Relaxed structures from a DFT study of Ca in place of Al at the 180° domain wall on (11-20) in wurtzite AlN

They can include metastable forms and reference structures, such as a clean host or a free molecule. Learned potentials proposed many of the starting structures, and made any amorphous part.

The defect with the wall at one place (Al119CaN120, charge -1), relaxed in r2SCAN+rVV10:
240
Lattice="9.9454 0 0 0 10.7515 0 -0.0003 2.6871 23.3518" pbc="T T T"
N 2.799 2.967 0.825
Al 4.713 2.979 0.827
N 7.768 2.971 0.828
Al 9.682 2.981 0.837
N 0.313 4.742 0.823
Al 2.227 4.73 0.823
N 5.282 4.743 0.82
Al 7.196 4.732 0.824
N 2.799 8.343 0.821
N 7.77 8.345 0.822
Al 4.713 8.355 0.823
Al 9.684 8.356 0.826
N 0.314 10.116 0.828
Al 2.227 10.105 0.826
N 5.284 10.118 0.822
Al 7.198 10.107 0.825
Al 4.699 0.273 2.345
Al 9.671 0.274 2.347
Al 2.212 2.06 2.347
Al 7.184 2.061 2.348
Al 4.698 5.649 2.343
N 2.809 5.652 2.348
N 7.781 5.653 2.349
Al 9.671 5.651 2.342
Al 2.212 7.436 2.344
Al 7.184 7.438 2.344
N 2.809 0.275 2.351
N 7.781 0.277 2.351
N 0.323 2.058 2.357
N 5.294 2.058 2.353
N 0.322 7.434 2.351
N 5.294 7.434 2.35
N 2.804 2.959 3.898
Al 4.701 2.96 3.9
N 7.776 2.959 3.899
Al 9.674 2.961 3.9
Al 2.214 4.75 3.895
N 0.317 4.751 3.89
N 5.291 4.751 3.894
Al 7.187 4.75 3.896
N 2.804 8.334 3.896
Al 4.701 8.336 3.898
N 7.776 8.335 3.896
Al 9.673 8.337 3.897
N 0.317 10.127 3.897
Al 2.214 10.125 3.898
N 5.29 10.127 3.898
Al 7.187 10.126 3.899
N 0.322 2.057 5.442
N 5.295 2.057 5.445
Al 4.699 5.649 5.448
Al 9.671 5.65 5.441
N 2.811 5.652 5.437
N 7.781 5.653 5.44
N 0.322 7.434 5.441
N 5.295 7.435 5.444
N 2.809 11.026 5.444
N 7.781 11.028 5.445
Al 2.212 2.059 5.451
Al 7.185 2.062 5.453
Al 2.213 7.436 5.45
Al 7.185 7.438 5.45
Al 4.699 11.024 5.452
Al 9.671 11.025 5.45
N 0.321 4.739 6.947
N 2.8 2.963 6.972
Al 4.713 2.977 6.974
N 7.769 2.97 6.972
Al 9.685 2.98 6.967
Al 2.234 4.727 6.963
N 5.281 4.74 6.968
Al 7.195 4.732 6.968
N 2.799 8.342 6.972
N 7.769 8.346 6.97
Al 4.713 8.355 6.973
Al 9.683 8.357 6.968
N 0.314 10.116 6.967
Al 2.227 10.105 6.971
N 5.283 10.118 6.974
Al 7.198 10.108 6.973
Al 2.898 2.04 8.614
Al 7.874 2.044 8.613
N 9.787 2.047 8.588
N 4.814 2.053 8.603
Al 0.417 5.671 8.575
N 2.332 5.655 8.589
Al 5.382 5.666 8.608
N 7.293 5.658 8.591
Al 2.9 7.417 8.613
N 4.813 7.431 8.602
Al 7.87 7.418 8.61
N 9.786 7.43 8.591
Al 0.412 11.038 8.607
N 2.329 11.027 8.601
Al 5.386 11.042 8.615
N 7.3 11.032 8.601
Al 0.418 2.963 10.118
N 2.311 2.962 10.129
Al 5.397 2.962 10.136
N 7.288 2.965 10.132
Al 2.906 4.747 10.128
N 4.794 4.744 10.122
N 9.774 4.747 10.057
Al 7.889 4.753 10.123
Al 0.422 8.327 10.13
N 2.312 8.334 10.132
Al 5.397 8.333 10.137
N 7.287 8.338 10.127
Al 2.913 10.117 10.133
N 4.801 10.118 10.132
Al 7.882 10.121 10.133
N 9.773 10.107 10.116
N 9.778 2.021 11.634
Al 0.407 5.62 11.634
Al 2.902 2.061 11.687
N 4.796 2.058 11.676
Al 7.886 2.055 11.686
N 2.319 5.639 11.68
Al 5.392 5.652 11.674
N 7.268 5.661 11.651
Al 2.893 7.434 11.698
N 4.789 7.442 11.683
Al 7.88 7.438 11.691
N 9.782 7.437 11.685
Al 0.427 11.016 11.66
N 2.324 11.016 11.677
Al 5.389 11.022 11.69
N 7.282 11.019 11.676
N 9.668 4.6 12.972
Al 0.404 2.926 13.19
Al 5.391 2.937 13.24
N 7.268 2.919 13.239
N 2.317 2.956 13.234
Al 2.957 4.746 13.237
N 4.858 4.734 13.214
Al 7.846 4.721 13.193
N 2.318 8.338 13.246
Al 5.391 8.347 13.231
Al 0.406 8.388 13.242
N 7.269 8.351 13.211
Al 2.899 10.131 13.245
N 4.795 10.138 13.24
Al 7.883 10.132 13.236
N 9.777 10.182 13.21
Al 2.889 2.067 14.799
N 4.787 2.059 14.799
Al 7.879 2.06 14.799
N 9.779 2.078 14.799
Ca 0.352 5.635 14.799
N 2.591 5.643 14.798
Al 5.381 5.645 14.799
N 7.338 5.642 14.799
Al 2.956 7.444 14.799
N 4.858 7.471 14.799
Al 7.847 7.493 14.799
N 9.671 7.735 14.799
Al 0.407 11.031 14.799
N 2.308 11.022 14.799
Al 5.39 11.022 14.799
N 7.291 11.013 14.799
Al 0.404 2.926 16.407
Al 5.391 2.937 16.357
N 7.268 2.918 16.359
N 2.317 2.956 16.363
Al 2.957 4.745 16.36
N 4.858 4.734 16.384
Al 7.846 4.721 16.404
N 2.318 8.338 16.352
Al 5.391 8.347 16.366
Al 0.406 8.389 16.355
N 7.269 8.351 16.387
Al 2.899 10.13 16.352
N 4.795 10.137 16.358
Al 7.883 10.132 16.361
N 9.777 10.182 16.388
N 9.668 4.6 16.626
Al 2.901 2.061 17.913
N 2.319 5.64 17.916
Al 5.391 5.651 17.926
N 7.268 5.661 17.946
Al 2.892 7.435 17.901
N 4.789 7.441 17.914
Al 7.88 7.438 17.909
N 9.782 7.437 17.912
Al 0.426 11.015 17.939
N 2.323 11.017 17.92
Al 5.388 11.021 17.911
N 7.282 11.019 17.922
N 4.796 12.809 17.921
Al 7.885 12.807 17.913
Al 0.407 5.62 17.965
N 9.777 12.771 17.963
Al 0.414 2.961 19.474
N 2.315 2.957 19.471
Al 5.394 2.961 19.457
N 7.292 2.96 19.468
Al 2.902 4.749 19.464
N 4.797 4.749 19.478
Al 7.887 4.754 19.47
N 9.78 4.752 19.542
Al 0.419 8.324 19.463
N 2.316 8.329 19.468
Al 5.393 8.331 19.456
N 7.291 8.332 19.473
Al 2.909 10.119 19.46
N 4.805 10.122 19.469
Al 7.879 10.121 19.46
N 9.777 10.111 19.484
Al 5.397 5.647 21.02
N 2.319 5.652 21.027
N 7.284 5.651 21.029
Al 2.913 7.435 21.015
N 4.802 7.433 21.016
Al 7.883 7.434 21.018
N 9.774 7.433 21.027
Al 0.425 11.021 21.021
N 2.316 11.024 21.016
Al 5.399 11.024 21.013
N 7.288 11.027 21.017
Al 2.911 12.81 21.015
N 4.802 12.808 21.015
Al 7.885 12.812 21.015
N 9.774 12.804 21.03
Al 0.43 5.651 21.053
Al 0.413 2.977 22.543
N 2.329 2.965 22.547
Al 5.386 2.977 22.535
N 7.3 2.967 22.547
Al 2.903 4.727 22.541
Al 7.873 4.73 22.543
N 2.329 8.343 22.546
N 7.3 8.345 22.547
Al 0.413 8.357 22.539
Al 5.386 8.355 22.534
Al 2.9 10.105 22.535
N 4.815 10.118 22.545
Al 7.872 10.107 22.536
N 4.815 4.739 22.551
N 9.789 4.738 22.572
N 9.787 10.117 22.552

The defect with the wall at one place (Al119CaN120, charge -1), relaxed in r2SCAN+rVV10:
240
Lattice="9.9454 0 0 0 10.7515 0 -0.0003 2.6871 23.3518" pbc="T T T"
N 2.8 2.969 0.807
Al 4.714 2.979 0.821
N 7.771 2.964 0.807
Al 9.688 2.975 0.813
N 0.312 4.736 0.793
Al 2.226 4.732 0.819
N 5.286 4.741 0.809
Al 7.202 4.729 0.819
N 2.807 8.347 0.797
N 7.768 8.344 0.795
Al 4.718 8.355 0.814
Al 9.683 8.36 0.781
N 0.314 10.119 0.796
Al 2.23 10.106 0.816
N 5.287 10.119 0.808
Al 7.2 10.106 0.819
N 2.813 0.275 2.333
Al 4.703 0.27 2.343
N 7.787 0.271 2.338
N 0.327 2.044 2.322
Al 2.218 2.058 2.339
N 5.299 2.055 2.338
Al 7.187 2.054 2.339
N 2.812 5.654 2.338
Al 4.703 5.651 2.342
N 7.789 5.65 2.334
Al 9.682 5.651 2.324
N 0.326 7.435 2.263
Al 2.211 7.441 2.329
N 5.306 7.433 2.328
Al 7.194 7.436 2.333
Al 9.677 11.015 2.336
N 0.322 4.709 3.84
Al 9.692 8.309 3.84
N 2.818 2.956 3.882
Al 4.711 2.959 3.895
N 7.776 2.953 3.883
Al 9.672 2.953 3.866
Al 2.214 4.744 3.892
N 5.303 4.747 3.882
Al 7.198 4.749 3.893
N 2.832 8.35 3.857
Al 4.708 8.34 3.88
N 7.781 8.327 3.886
N 0.318 10.126 3.89
Al 2.22 10.126 3.897
N 5.311 10.13 3.889
Al 7.207 10.122 3.904
N 0.432 7.289 5.178
N 0.323 2.119 5.415
Al 2.217 2.069 5.442
N 5.305 2.075 5.446
N 2.832 5.607 5.445
Al 4.71 5.626 5.446
N 7.783 5.644 5.44
Al 9.696 5.614 5.396
Al 2.254 7.41 5.399
N 5.242 7.422 5.419
Al 7.143 7.434 5.442
N 2.832 11.04 5.417
Al 4.709 11.036 5.437
Al 9.694 11.077 5.447
Al 7.201 2.068 5.451
N 7.782 11.027 5.452
N 2.809 2.949 7.005
Al 4.71 2.959 7.005
N 7.792 2.959 7.005
Al 9.693 2.968 7.005
Al 2.221 4.748 7.005
N 5.313 4.747 7.005
N 0.32 4.766 7.005
Al 7.211 4.756 7.005
N 2.764 8.331 7.005
Al 4.721 8.333 7.005
N 7.508 8.332 7.004
Ca 9.748 8.324 7.005
Al 7.144 10.133 7.005
Al 2.253 10.181 7.005
N 5.242 10.16 7.005
N 0.43 10.424 7.005
N 0.323 2.119 8.594
Al 2.217 2.068 8.567
N 5.305 2.075 8.564
Al 7.201 2.067 8.558
N 2.832 5.606 8.565
Al 4.71 5.626 8.563
N 7.783 5.644 8.569
Al 9.696 5.614 8.613
Al 2.255 7.409 8.61
N 5.242 7.422 8.59
Al 7.143 7.433 8.566
N 2.832 11.04 8.592
Al 4.709 11.036 8.572
N 7.782 11.026 8.558
Al 9.694 11.077 8.561
N 0.433 7.288 8.832
N 2.818 2.956 10.127
Al 4.712 2.958 10.117
N 7.777 2.954 10.126
Al 9.674 2.952 10.145
Al 2.215 4.744 10.119
N 5.304 4.746 10.127
Al 7.199 4.75 10.119
Al 4.709 8.339 10.132
N 7.781 8.328 10.122
N 0.318 10.125 10.118
Al 2.22 10.126 10.114
N 5.311 10.129 10.119
Al 7.208 10.123 10.107
N 0.323 4.708 10.169
Al 9.693 8.308 10.171
N 2.832 8.35 10.152
N 0.323 2.048 11.69
Al 2.221 2.058 11.666
N 5.295 2.059 11.675
Al 7.191 2.056 11.666
N 2.808 5.649 11.674
Al 4.706 5.649 11.663
N 7.785 5.646 11.677
Al 9.686 5.65 11.68
N 0.32 7.44 11.748
Al 2.213 7.442 11.675
N 5.302 7.437 11.684
Al 7.197 7.438 11.67
N 2.809 11.02 11.678
Al 4.707 11.019 11.662
N 7.784 11.018 11.674
Al 9.681 11.012 11.669
N 2.812 2.964 13.223
Al 4.701 2.961 13.219
N 7.784 2.961 13.221
Al 9.675 2.958 13.226
N 0.326 4.741 13.236
Al 2.215 4.749 13.221
N 5.298 4.745 13.221
Al 7.189 4.747 13.22
N 2.815 8.339 13.235
Al 4.703 8.336 13.226
N 7.78 8.34 13.233
N 0.326 10.121 13.233
Al 2.217 10.122 13.224
N 5.298 10.122 13.221
Al 7.187 10.123 13.22
Al 9.67 8.34 13.259
Al 2.228 2.043 14.742
Al 7.199 2.042 14.741
Al 4.714 5.666 14.741
Al 9.687 5.665 14.749
Al 2.226 7.418 14.749
Al 7.197 7.416 14.746
Al 4.714 11.043 14.74
Al 9.686 11.045 14.745
N 0.313 2.054 14.758
N 5.285 2.055 14.75
N 2.8 5.655 14.753
N 7.771 5.653 14.753
N 0.311 7.427 14.778
N 5.285 7.428 14.757
N 2.8 11.033 14.753
N 7.771 11.032 14.752
Al 0.416 2.98 16.384
N 2.33 2.969 16.38
Al 5.387 2.979 16.381
N 7.301 2.967 16.379
Al 2.902 4.731 16.382
N 4.816 4.742 16.38
Al 7.873 4.729 16.383
N 9.786 4.74 16.385
N 2.332 8.346 16.386
N 7.301 8.343 16.383
Al 0.418 8.357 16.395
Al 5.387 8.355 16.384
Al 2.903 10.108 16.382
N 4.817 10.118 16.378
Al 7.873 10.105 16.381
N 9.787 10.118 16.381
Al 2.915 2.061 17.902
Al 7.887 2.06 17.902
Al 0.428 5.649 17.904
Al 5.401 5.649 17.903
N 2.319 5.652 17.909
N 7.291 5.651 17.909
Al 2.916 7.436 17.906
N 4.806 7.433 17.911
Al 7.887 7.436 17.905
N 9.777 7.433 17.915
Al 0.429 11.026 17.9
N 2.319 11.028 17.907
Al 5.402 11.025 17.901
N 7.291 11.027 17.906
N 4.805 12.81 17.908
N 9.778 12.81 17.908
N 9.782 10.127 19.448
Al 0.426 2.961 19.455
N 2.323 2.959 19.454
Al 5.399 2.96 19.456
N 7.296 2.958 19.454
Al 2.913 4.75 19.456
Al 7.886 4.749 19.456
N 4.809 4.751 19.455
N 9.782 4.751 19.455
Al 0.426 8.336 19.458
N 2.323 8.335 19.457
Al 5.399 8.335 19.457
N 7.296 8.334 19.456
Al 2.913 10.126 19.454
N 4.809 10.127 19.452
Al 7.885 10.125 19.452
Al 0.428 5.649 21.008
Al 5.401 5.648 21.01
N 2.319 5.652 21.002
N 7.291 5.65 21.001
Al 2.915 7.437 21.01
N 4.805 7.433 21.002
Al 7.888 7.434 21.009
N 9.777 7.432 21
Al 0.428 11.025 20.998
N 2.319 11.028 20.998
Al 5.4 11.025 21.005
N 7.288 11.028 20.995
Al 2.915 12.813 21.008
N 4.805 12.81 21.001
Al 7.887 12.812 21.008
N 9.777 12.81 20.998
Al 0.417 2.981 22.525
N 2.331 2.97 22.528
Al 5.387 2.979 22.531
N 7.301 2.966 22.53
Al 2.902 4.732 22.531
N 4.816 4.742 22.532
Al 7.872 4.729 22.529
N 9.786 4.74 22.525
N 2.33 8.346 22.53
N 7.3 8.339 22.53
Al 0.415 8.355 22.525
Al 5.387 8.352 22.532
Al 2.904 10.107 22.526
N 4.819 10.116 22.526
Al 7.866 10.103 22.52
N 9.779 10.114 22.505

The defect with the wall at one place (Al119CaN120, charge -1), relaxed in r2SCAN+rVV10:
240
Lattice="9.9454 0 0 0 10.7515 0 -0.0003 2.6871 23.3518" pbc="T T T"
N 2.797 2.968 0.813
Al 4.712 2.979 0.821
N 7.769 2.968 0.814
Al 9.683 2.98 0.82
N 0.311 4.742 0.815
Al 2.225 4.73 0.821
N 5.283 4.742 0.815
Al 7.197 4.73 0.822
N 2.797 8.343 0.816
N 7.768 8.344 0.817
Al 4.712 8.354 0.822
Al 9.683 8.355 0.824
N 0.311 10.117 0.807
Al 2.225 10.105 0.817
N 5.282 10.117 0.811
Al 7.196 10.106 0.819
N 2.809 0.276 2.338
Al 4.698 0.273 2.338
N 7.78 0.277 2.338
Al 9.67 0.274 2.329
N 0.321 2.059 2.339
Al 2.212 2.06 2.339
N 5.294 2.058 2.344
Al 7.184 2.061 2.341
Al 4.698 5.648 2.342
Al 9.671 5.649 2.341
N 2.808 5.651 2.343
N 7.78 5.651 2.344
N 0.322 7.432 2.341
Al 2.212 7.435 2.341
N 5.294 7.433 2.344
Al 7.184 7.436 2.343
N 2.804 2.958 3.888
Al 4.701 2.959 3.897
N 7.776 2.959 3.889
Al 9.673 2.961 3.891
Al 2.213 4.749 3.893
N 0.316 4.751 3.887
N 5.291 4.75 3.891
Al 7.188 4.75 3.897
N 2.804 8.332 3.89
Al 4.701 8.334 3.897
N 7.776 8.333 3.891
Al 9.674 8.334 3.892
N 0.318 10.124 3.866
Al 2.214 10.124 3.888
N 5.292 10.124 3.883
Al 7.187 10.124 3.889
N 0.322 2.056 5.427
Al 2.211 2.056 5.443
N 5.296 2.059 5.44
Al 7.187 2.062 5.449
N 2.811 5.649 5.434
Al 4.7 5.646 5.45
Al 9.672 5.646 5.447
N 7.78 5.651 5.442
N 0.32 7.43 5.431
Al 2.209 7.433 5.447
N 5.297 7.431 5.439
N 2.816 11.028 5.423
Al 4.701 11.024 5.439
N 7.78 11.028 5.428
Al 9.672 11.024 5.417
Al 7.188 7.439 5.453
N 0.34 10.116 6.898
N 2.791 2.957 6.966
Al 4.703 2.971 6.975
N 7.777 2.968 6.966
Al 9.69 2.969 6.966
N 0.324 4.725 6.951
Al 2.235 4.721 6.962
N 5.278 4.734 6.97
Al 7.195 4.726 6.973
N 2.799 8.336 6.965
Al 4.711 8.35 6.97
N 7.77 8.354 6.97
Al 9.688 8.364 6.964
Al 2.24 10.104 6.955
N 5.273 10.114 6.957
Al 7.191 10.114 6.964
Al 0.397 11.016 8.548
Al 2.878 2.037 8.618
Al 7.875 2.046 8.614
N 4.79 2.057 8.607
N 9.795 2.053 8.602
N 2.338 5.644 8.592
Al 0.424 5.653 8.582
Al 5.379 5.664 8.612
N 7.288 5.654 8.597
Al 2.895 7.413 8.608
N 4.805 7.423 8.596
Al 7.881 7.411 8.606
N 9.792 7.382 8.551
N 2.329 11.017 8.595
Al 5.376 11.05 8.596
N 7.265 11.057 8.575
N 9.66 9.969 9.851
Al 0.411 3.012 10.137
N 2.314 2.964 10.144
Al 5.396 2.973 10.125
N 7.268 2.981 10.11
Al 2.905 4.749 10.138
N 4.793 4.756 10.14
Al 7.888 4.755 10.13
N 9.775 4.799 10.109
Al 0.409 8.303 10.078
N 2.314 8.334 10.131
Al 5.396 8.315 10.133
N 7.267 8.298 10.135
Al 2.96 10.117 10.128
N 4.853 10.104 10.112
Al 7.847 10.095 10.081
Al 2.957 2.066 11.696
N 4.859 2.095 11.695
Al 7.848 2.116 11.697
N 9.672 2.355 11.695
N 2.309 5.645 11.693
Al 5.391 5.646 11.697
N 7.293 5.637 11.695
Al 0.409 5.656 11.696
Al 2.89 7.442 11.696
N 4.789 7.435 11.694
Al 7.88 7.437 11.695
N 9.781 7.455 11.692
Ca 0.349 11.004 11.685
N 2.59 11.017 11.692
Al 5.381 11.02 11.696
N 7.338 11.017 11.693
N 2.318 2.962 13.248
Al 2.899 4.754 13.248
Al 0.406 3.011 13.25
Al 5.391 2.971 13.262
N 7.269 2.975 13.283
N 4.795 4.761 13.254
Al 7.883 4.756 13.257
N 9.778 4.805 13.283
Al 0.405 8.301 13.302
N 2.317 8.331 13.259
Al 5.391 8.313 13.253
N 7.268 8.294 13.255
Al 2.956 10.121 13.254
N 4.858 10.109 13.28
Al 7.846 10.097 13.299
N 9.669 9.977 13.518
Al 2.892 2.058 14.797
N 4.789 2.064 14.81
Al 7.88 2.062 14.804
N 9.782 2.061 14.808
Al 0.426 5.639 14.835
N 2.323 5.641 14.816
Al 5.388 5.645 14.806
N 7.282 5.643 14.817
Al 2.901 7.436 14.808
N 4.796 7.433 14.817
Al 7.885 7.431 14.809
N 2.319 11.015 14.811
Al 5.391 11.026 14.821
N 7.268 11.037 14.841
N 9.777 7.395 14.858
Al 0.407 10.995 14.858
Al 0.418 2.948 16.36
N 2.315 2.954 16.363
Al 5.392 2.954 16.353
N 7.29 2.957 16.368
Al 2.908 4.744 16.357
N 4.804 4.745 16.364
Al 7.878 4.746 16.357
N 9.776 4.734 16.379
Al 0.413 8.336 16.371
N 2.314 8.333 16.366
Al 5.393 8.335 16.355
N 7.291 8.336 16.363
Al 2.901 10.125 16.361
N 4.797 10.123 16.373
Al 7.886 10.129 16.366
N 9.779 10.127 16.435
Al 2.908 2.062 17.907
N 4.805 2.061 17.913
Al 0.42 5.642 17.914
N 2.319 5.645 17.913
Al 5.394 5.645 17.906
N 7.291 5.646 17.914
Al 2.906 7.437 17.907
N 4.805 7.436 17.913
Al 7.88 7.438 17.908
N 9.777 7.432 17.927
Al 0.425 11.024 17.944
N 2.322 11.024 17.924
Al 5.392 11.02 17.913
N 7.287 11.022 17.925
Al 7.879 12.811 17.91
N 9.777 12.812 17.924
Al 0.422 2.961 19.46
N 2.32 2.959 19.464
Al 5.396 2.958 19.455
N 7.292 2.959 19.466
Al 2.909 4.749 19.456
N 4.806 4.75 19.463
Al 7.881 4.749 19.457
N 9.778 4.749 19.47
Al 0.422 8.334 19.464
N 2.32 8.333 19.465
Al 5.395 8.333 19.456
N 7.292 8.333 19.465
Al 2.911 10.124 19.462
N 4.806 10.124 19.469
Al 7.881 10.125 19.463
N 9.778 10.123 19.489
Al 0.426 5.649 21.015
Al 5.399 5.648 21.011
N 2.317 5.65 21.01
N 7.288 5.651 21.01
Al 2.913 7.435 21.013
N 4.803 7.433 21.011
Al 7.885 7.435 21.013
N 9.775 7.432 21.016
Al 0.427 11.025 21.026
N 2.317 11.027 21.015
Al 5.399 11.024 21.015
N 7.288 11.027 21.016
Al 2.913 12.811 21.011
N 4.803 12.809 21.009
Al 7.885 12.811 21.013
N 9.775 12.809 21.012
Al 0.414 2.98 22.531
N 2.328 2.968 22.537
Al 5.385 2.978 22.531
N 7.299 2.967 22.538
Al 2.9 4.73 22.532
N 4.814 4.741 22.538
Al 7.871 4.73 22.532
N 9.786 4.741 22.54
N 2.328 8.342 22.54
N 7.3 8.342 22.54
Al 0.413 8.354 22.535
Al 5.385 8.354 22.533
Al 2.9 10.104 22.535
N 4.814 10.116 22.541
Al 7.871 10.105 22.536
N 9.786 10.116 22.547

The defect with the wall at one place (Al119CaN120, charge -1), relaxed in r2SCAN+rVV10:
240
Lattice="9.9454 0 0 0 10.7515 0 -0.0003 2.6871 23.3518" pbc="T T T"
N 2.794 2.967 0.814
Al 4.708 2.98 0.82
N 7.765 2.969 0.812
Al 9.68 2.981 0.82
N 0.308 4.742 0.815
Al 2.222 4.729 0.822
N 5.279 4.742 0.814
Al 7.194 4.731 0.82
N 2.794 8.343 0.815
N 7.765 8.344 0.816
Al 4.708 8.355 0.821
Al 9.68 8.356 0.824
N 0.308 10.117 0.808
Al 2.222 10.105 0.819
N 5.279 10.118 0.81
Al 7.193 10.106 0.816
N 2.804 0.276 2.339
Al 4.692 0.274 2.336
N 7.775 0.277 2.335
Al 9.665 0.275 2.33
N 0.316 2.059 2.34
Al 2.207 2.06 2.34
N 5.289 2.059 2.342
Al 7.179 2.061 2.338
Al 4.693 5.649 2.341
Al 9.666 5.65 2.339
N 2.804 5.651 2.344
N 7.776 5.652 2.342
N 0.317 7.433 2.342
Al 2.207 7.435 2.341
N 5.29 7.433 2.342
Al 7.179 7.436 2.341
N 2.798 2.959 3.889
Al 4.695 2.959 3.896
N 7.77 2.961 3.885
Al 9.667 2.961 3.893
Al 2.209 4.75 3.897
N 0.313 4.751 3.885
N 5.284 4.75 3.889
Al 7.182 4.752 3.895
N 2.799 8.333 3.889
Al 4.696 8.334 3.896
N 7.771 8.336 3.888
Al 9.669 8.335 3.894
N 0.314 10.124 3.868
Al 2.21 10.125 3.892
N 5.284 10.125 3.881
Al 7.18 10.126 3.886
N 0.309 2.062 5.432
Al 2.206 2.059 5.443
N 5.283 2.063 5.438
Al 7.181 2.064 5.439
N 2.798 5.645 5.441
Al 4.696 5.647 5.444
N 7.772 5.649 5.436
Al 9.67 5.646 5.439
N 0.31 7.438 5.435
Al 2.206 7.437 5.443
N 5.289 7.436 5.437
Al 7.188 7.441 5.445
N 2.799 11.023 5.432
Al 4.692 11.023 5.433
N 7.77 11.025 5.421
Al 9.668 11.023 5.413
N 0.323 10.129 6.933
N 2.794 2.953 6.991
Al 4.682 2.961 6.997
N 7.776 2.968 6.978
Al 9.667 2.951 7
N 0.317 4.732 6.973
Al 2.206 4.739 7
N 5.288 4.743 6.985
Al 7.179 4.749 6.993
N 2.808 8.338 6.981
Al 4.694 8.336 6.993
N 7.778 8.343 6.992
Al 9.674 8.346 7.004
Al 2.21 10.126 6.998
N 5.285 10.119 6.966
Al 7.169 10.128 6.978
N 0.303 2.044 8.529
Al 2.221 2.024 8.535
N 5.261 2.071 8.52
Al 7.175 2.065 8.512
N 2.803 5.639 8.517
Al 4.71 5.66 8.521
N 7.765 5.655 8.509
Al 9.682 5.668 8.49
N 0.347 7.391 8.475
Al 2.244 7.406 8.511
N 5.272 7.424 8.512
Al 7.189 7.415 8.521
N 2.82 11.018 8.52
Al 4.738 11.043 8.508
Al 9.633 11.025 8.455
N 7.707 11.059 8.483
N 9.679 9.943 9.895
N 7.277 2.994 10.131
N 9.802 4.804 10.126
Al 0.409 8.303 10.118
N 2.343 8.329 10.149
N 4.888 10.107 10.123
Al 7.838 10.073 10.108
Al 0.404 3.035 10.158
N 2.333 2.963 10.16
Al 5.384 2.999 10.159
Al 2.893 4.732 10.168
Al 7.887 4.741 10.161
N 4.806 4.758 10.164
Al 5.382 8.329 10.167
N 7.271 8.3 10.166
Al 2.968 10.088 10.162
Al 2.965 2.06 11.69
N 4.859 2.09 11.698
Al 7.855 2.115 11.689
N 9.673 2.358 11.697
N 2.311 5.645 11.7
Al 5.401 5.649 11.696
N 7.296 5.641 11.699
Al 0.419 5.654 11.698
Al 2.9 7.434 11.696
N 4.79 7.43 11.702
Al 7.89 7.434 11.696
N 9.784 7.444 11.702
Ca 0.362 11.016 11.676
N 2.592 11.014 11.695
Al 5.398 11.023 11.691
N 7.341 11.022 11.693
N 2.324 2.958 13.247
Al 0.412 3.01 13.253
Al 5.396 2.97 13.265
N 7.273 2.973 13.281
Al 2.906 4.75 13.252
N 4.802 4.761 13.256
Al 7.889 4.753 13.261
N 9.783 4.803 13.286
Al 0.412 8.302 13.305
N 2.323 8.327 13.26
Al 5.398 8.314 13.258
N 7.275 8.294 13.257
Al 2.961 10.117 13.257
N 4.863 10.11 13.277
Al 7.855 10.097 13.298
N 9.678 9.979 13.512
Al 2.896 2.057 14.797
N 4.793 2.063 14.81
Al 7.884 2.061 14.803
N 9.786 2.06 14.808
Al 0.43 5.638 14.836
N 2.327 5.639 14.817
Al 5.393 5.644 14.808
N 7.286 5.642 14.818
Al 2.906 7.435 14.809
N 4.801 7.432 14.819
Al 7.889 7.431 14.81
N 2.323 11.013 14.812
Al 5.395 11.025 14.82
N 7.273 11.036 14.84
N 9.782 7.395 14.859
Al 0.412 10.994 14.856
Al 0.421 2.947 16.361
N 2.318 2.953 16.363
Al 5.395 2.953 16.354
N 7.293 2.956 16.367
Al 2.912 4.742 16.359
N 4.807 4.744 16.365
Al 7.881 4.745 16.358
N 9.779 4.733 16.38
Al 0.417 8.336 16.372
N 2.317 8.332 16.367
Al 5.396 8.335 16.356
N 7.294 8.336 16.364
Al 2.905 10.124 16.362
N 4.8 10.123 16.373
Al 7.889 10.129 16.366
N 9.782 10.126 16.434
Al 2.91 2.061 17.908
N 4.807 2.06 17.913
Al 0.422 5.642 17.915
N 2.321 5.644 17.914
Al 5.396 5.644 17.907
N 7.293 5.646 17.914
Al 2.908 7.436 17.909
N 4.807 7.435 17.914
Al 7.883 7.438 17.909
N 9.779 7.431 17.928
Al 0.427 11.024 17.944
N 2.324 11.023 17.924
Al 5.394 11.02 17.913
N 7.289 11.022 17.925
Al 7.881 12.811 17.91
N 9.779 12.811 17.924
Al 0.423 2.96 19.46
N 2.321 2.958 19.464
Al 5.396 2.958 19.455
N 7.293 2.958 19.465
Al 2.91 4.748 19.457
N 4.807 4.749 19.463
Al 7.882 4.749 19.457
N 9.779 4.749 19.47
Al 0.422 8.333 19.465
N 2.321 8.332 19.466
Al 5.396 8.333 19.457
N 7.293 8.333 19.465
Al 2.912 10.123 19.462
N 4.807 10.123 19.469
Al 7.882 10.124 19.463
N 9.779 10.123 19.489
Al 0.425 5.649 21.015
N 2.316 5.65 21.01
Al 5.398 5.648 21.011
N 7.288 5.65 21.01
Al 2.912 7.434 21.013
N 4.802 7.432 21.01
Al 7.884 7.435 21.013
N 9.774 7.432 21.016
Al 0.426 11.025 21.025
N 2.316 11.026 21.015
Al 5.398 11.024 21.015
N 7.287 11.027 21.015
Al 2.912 12.811 21.012
N 4.802 12.809 21.008
Al 7.884 12.811 21.012
N 9.775 12.809 21.013
Al 0.412 2.98 22.531
N 2.326 2.967 22.538
Al 5.383 2.979 22.53
N 7.297 2.967 22.537
Al 2.898 4.729 22.532
N 4.812 4.742 22.538
Al 7.87 4.729 22.532
N 9.784 4.741 22.54
N 2.326 8.342 22.54
N 7.297 8.342 22.539
Al 0.411 8.354 22.535
Al 5.383 8.354 22.532
Al 2.898 10.104 22.535
N 4.812 10.117 22.541
Al 7.87 10.105 22.535
N 9.784 10.116 22.547
